Relaxed crystal structures

GaAl3N4 (P3m1), relaxed in r2SCAN+rVV10:
{"group": "P3m1", "cell": {"a": 3.121, "c": 10.06}, "sites": [["Ga", "1b", "1/3", "2/3", 0], ["N", "1b", "1/3", "2/3", 0.195], ["Al", "1c", "2/3", "1/3", 0.2524], ["N", "1c", "2/3", "1/3", 0.4408], ["Al", "1b", "1/3", "2/3", 0.4992], ["N", "1b", "1/3", "2/3", 0.6875], ["Al", "1c", "2/3", "1/3", 0.7457], ["N", "1c", "2/3", "1/3", 0.9339]]}

LiCaAlN2 (P21/c), relaxed in r2SCAN+rVV10:
{"group": "P2_1/c", "cell": {"a": 5.739, "b": 6.827, "c": 5.77, "beta": 90.17}, "sites": [["Ca", "4e", -0.0271, 0.1283, 0.2592], ["Li", "4e", 0.6325, 0.4006, 0.0906], ["Al", "4e", 0.6205, 0.8603, 0.0742], ["N", "4e", 0.2878, 0.8931, 0.066], ["N", "4e", 0.2684, 0.3535, 0.1065]]}

Li2Ca2GaAlN4 (P21), relaxed in r2SCAN+rVV10:
{"group": "P2_1", "cell": {"a": 5.747, "b": 6.856, "c": 5.814, "beta": 90.09}, "sites": [["Ca", "2a", 0.9784, 0.128, 0.0086], ["Ca", "2a", 0.0269, 0.8729, 0.4923], ["Li", "2a", 0.6322, 0.3969, 0.8403], ["Li", "2a", 0.3675, 0.6016, 0.6611], ["Al", "2a", 0.6208, 0.863, 0.8247], ["Ga", "2a", 0.377, 0.1429, 0.6718], ["N", "2a", 0.288, 0.8863, 0.8186], ["N", "2a", 0.7219, 0.1044, 0.6818], ["N", "2a", 0.2658, 0.3614, 0.8596], ["N", "2a", 0.736, 0.6455, 0.6552]]}

Li2Mg2GaAlN4 (P21), relaxed in r2SCAN+rVV10:
{"group": "P2_1", "cell": {"a": 5.421, "b": 6.531, "c": 5.588, "beta": 91}, "sites": [["Mg", "2a", 0.9558, 0.128, 0.0203], ["Mg", "2a", 0.0441, 0.8408, 0.4845], ["Li", "2a", 0.6495, 0.3823, 0.8459], ["Li", "2a", 0.3526, 0.5793, 0.6538], ["Al", "2a", 0.6418, 0.8444, 0.8212], ["Ga", "2a", 0.3601, 0.124, 0.677], ["N", "2a", 0.2875, 0.853, 0.8083], ["N", "2a", 0.7311, 0.1011, 0.6908], ["N", "2a", 0.2285, 0.3463, 0.8608], ["N", "2a", 0.7729, 0.6229, 0.653]]}

LiSrGaAl2N4 (P42/m), relaxed in r2SCAN+rVV10:
{"group": "P4_2/m", "cell": {"a": 8.035, "c": 6.484}, "sites": [["Sr", "2e", 0, 0, 0.25], ["Sr", "2b", 0.5, 0.5, 0], ["Ga", "4j", 0.1292, 0.3376, 0], ["Li", "4j", 0.6588, 0.1189, 0], ["Al", "8k", 0.3533, 0.2017, 0.2502], ["N", "4j", 0.2595, 0.1181, 0], ["N", "4j", 0.8987, 0.2797, 0], ["N", "8k", 0.2431, 0.4177, 0.2452]]}

MgGaAlSiN4 (Pc), relaxed in r2SCAN+rVV10:
{"group": "Pn", "cell": {"a": 6.353, "b": 5.351, "c": 5.031, "beta": 89.9}, "sites": [["Ga", "2a", 0.25, 0.3322, 0], ["Al", "2a", 0.7471, 0.3305, -0.0001], ["Mg", "2a", -0.0018, 0.8392, -0.0086], ["Si", "2a", 0.4985, 0.8216, 0.002], ["N", "2a", 0.2207, 0.3361, 0.3866], ["N", "2a", 0.7764, 0.326, 0.3732], ["N", "2a", 0.0047, 0.861, 0.4103], ["N", "2a", 0.4931, 0.8, 0.3487]]}

MgGa2Al4SiN8 (Pm), relaxed in r2SCAN+rVV10:
{"group": "Pm", "cell": {"a": 5.466, "b": 3.104, "c": 10.048, "beta": 89.78}, "sites": [["Mg", "1a", 0, 0, 0.997], ["Si", "1b", 0.5174, 0.5, -0.005], ["N", "1a", 0.0052, 0, 0.1972], ["N", "1b", 0.5075, 0.5, 0.1735], ["Ga", "1a", 0.3356, 0, 0.2477], ["Ga", "1b", 0.8399, 0.5, 0.2532], ["N", "1a", 0.3401, 0, 0.4429], ["N", "1b", 0.8343, 0.5, 0.4491], ["Al", "1a", 0.0057, 0, 0.5026], ["Al", "1b", 0.5046, 0.5, 0.5026], ["N", "1a", 0.0079, 0, 0.6935], ["N", "1b", 0.5011, 0.5, 0.6894], ["Al", "1a", 0.3397, 0, 0.7487], ["Al", "1b", 0.8318, 0.5, 0.7496], ["N", "1a", 0.3674, 0, 0.9414], ["N", "1b", 0.8045, 0.5, 0.933]]}

MgGaAlSiN4 (I-4), relaxed in r2SCAN+rVV10:
{"group": "I-4", "cell": {"a": 4.493, "c": 8.455}, "sites": [["Mg", "2a", 0, 0, 0], ["Si", "2b", 0, 0, 0.5], ["Ga", "2c", 0, 0.5, 0.25], ["Al", "2d", 0, 0.5, 0.75], ["N", "8g", 0.2854, 0.2724, 0.1235]]}

ZnGaAlSiN4 (Pc), relaxed in r2SCAN+rVV10:
{"group": "Pn", "cell": {"a": 6.258, "b": 5.327, "c": 5.052, "beta": 89.93}, "sites": [["Ga", "2a", 0.25, 0.331, 0], ["Al", "2a", 0.7481, 0.3288, -0.0004], ["Zn", "2a", 0.9988, 0.8385, 0.9993], ["Si", "2a", 0.499, 0.8251, 0.001], ["N", "2a", 0.2235, 0.336, 0.385], ["N", "2a", 0.7745, 0.3257, 0.3719], ["N", "2a", 0.0047, 0.8599, 0.4039], ["N", "2a", 0.4938, 0.8073, 0.3463]]}

LiSrGa2AlN4 (P42/m), relaxed in r2SCAN+rVV10:
{"group": "P4_2/m", "cell": {"a": 8.102, "c": 6.528}, "sites": [["Sr", "2e", 0, 0, 0.25], ["Sr", "2b", 0.5, 0.5, 0], ["Al", "4j", 0.1395, 0.326, 0], ["Li", "4j", 0.6702, 0.1242, 0], ["Ga", "8k", 0.3598, 0.1894, 0.2525], ["N", "4j", 0.2509, 0.1132, 0], ["N", "4j", 0.9152, 0.2767, 0], ["N", "8k", 0.2375, 0.4101, 0.2381]]}
